Relaxed structures: Zr4FeAg

Films of Zr4FeAg were cut with (110) or (101) faces. Each has the bulk's composition, and bare surfaces. The in-plane lattice was held at the bulk's, and all atoms relaxed.

Zr4FeAg (P4/mcc), relaxed in PBEsol:
{"group": "P4/mcc", "cell": {"a": 6.507, "c": 5.469}, "sites": [["Ag", "2c", 0.5, 0.5, 0.25], ["Fe", "2a", 0, 0, 0.25], ["Zr", "8m", 0.1436, 0.317, 0]]}

The (110) surface of Zr4FeAg (P4/mcc), 9.2 Å film, relaxed in r2SCAN:
24
Lattice="5.638 0 0 0 9.2558 0 0 0 21.8401" pbc="T T F"
Zr 0 3.672 6.718
Zr 2.819 5.584 6.718
Zr 2.819 2.582 8.048
Zr 0 6.674 8.048
Ag 1.41 0 8.264
Ag 4.229 0 8.264
Fe 1.41 4.628 8.422
Fe 4.229 4.628 8.422
Zr 0 2.376 9.487
Zr 2.819 6.88 9.487
Zr 2.819 0.801 10.945
Zr 2.819 3.827 10.895
Zr 0 5.428 10.895
Zr 0 8.455 10.945
Zr 0 2.252 12.353
Zr 2.819 7.004 12.353
Fe 1.41 0 13.418
Fe 4.229 0 13.418
Ag 1.41 4.628 13.576
Ag 4.229 4.628 13.576
Zr 2.819 2.046 13.792
Zr 0 7.21 13.792
Zr 0 0.956 15.122
Zr 2.819 8.299 15.122

The (110) surface of Zr4FeAg (P4/mcc), 9.2 Å film, relaxed in PBEsol:
24
Lattice="5.4687 0 0 0 9.2026 0 0 0 21.8401" pbc="T T F"
Zr 0 3.634 6.758
Zr 2.734 5.569 6.758
Zr 2.734 2.55 8.073
Zr 0 6.652 8.073
Ag 1.367 0 8.279
Ag 4.102 0 8.279
Fe 1.367 4.601 8.463
Fe 4.102 4.601 8.463
Zr 0 2.329 9.506
Zr 2.734 6.874 9.506
Zr 2.734 0.804 10.946
Zr 2.734 3.797 10.894
Zr 0 5.405 10.894
Zr 0 8.399 10.946
Zr 0 2.272 12.334
Zr 2.734 6.93 12.334
Fe 1.367 0 13.377
Fe 4.102 0 13.377
Ag 1.367 4.601 13.561
Ag 4.102 4.601 13.561
Zr 2.734 2.051 13.767
Zr 0 7.152 13.767
Zr 0 0.968 15.083
Zr 2.734 8.235 15.083

The (101) surface of Zr4FeAg (P4/mcc), 8.4 Å film, relaxed in r2SCAN:
24
Lattice="6.5448 0 0 0 8.6377 0 0 0 20.1706" pbc="T T F"
Zr 2.087 7.337 6.573
Ag 3.2 1.634 6.712
Zr 5.689 3.613 6.759
Fe 0.159 6.067 7.079
Zr 5.709 8.405 7.317
Zr 2.112 4.304 7.547
Zr 4.44 5.791 8.622
Zr 0.913 1.68 8.766
Ag 3.245 8.459 8.917
Fe 6.504 4.11 8.97
Zr 4.41 2.514 9.33
Zr 0.986 6.678 9.384
Zr 2.135 4.036 10.841
Zr 5.558 8.509 10.787
Fe 0.04 2.44 11.201
Ag 3.3 6.728 11.254
Zr 5.632 4.87 11.404
Zr 2.105 0.759 11.549
Zr 4.433 2.246 12.623
Zr 0.836 6.782 12.854
Fe 6.386 0.482 13.092
Zr 0.856 2.937 13.411
Ag 3.345 4.915 13.458
Zr 4.457 7.851 13.597

The (101) surface of Zr4FeAg (P4/mcc), 8.4 Å film, relaxed in PBEsol:
24
Lattice="6.5072 0 0 0 8.5 0 0 0 20.1706" pbc="T T F"
Zr 2.096 7.167 6.63
Ag 3.226 1.56 6.748
Zr 5.672 3.517 6.824
Fe 0.151 5.918 7.103
Zr 5.688 8.237 7.356
Zr 2.14 4.169 7.581
Zr 4.385 5.679 8.646
Zr 0.937 1.614 8.777
Ag 3.239 8.31 8.938
Fe 6.49 4.042 9.017
Zr 4.372 2.478 9.354
Zr 0.971 6.565 9.402
Zr 2.135 3.967 10.817
Zr 5.536 8.38 10.769
Fe 0.017 2.403 11.154
Ag 3.268 6.635 11.232
Zr 5.571 4.831 11.394
Zr 2.123 0.766 11.525
Zr 4.367 2.276 12.59
Zr 0.819 6.708 12.815
Fe 6.356 0.527 13.067
Zr 0.835 2.928 13.347
Ag 3.281 4.885 13.423
Zr 4.411 7.778 13.541
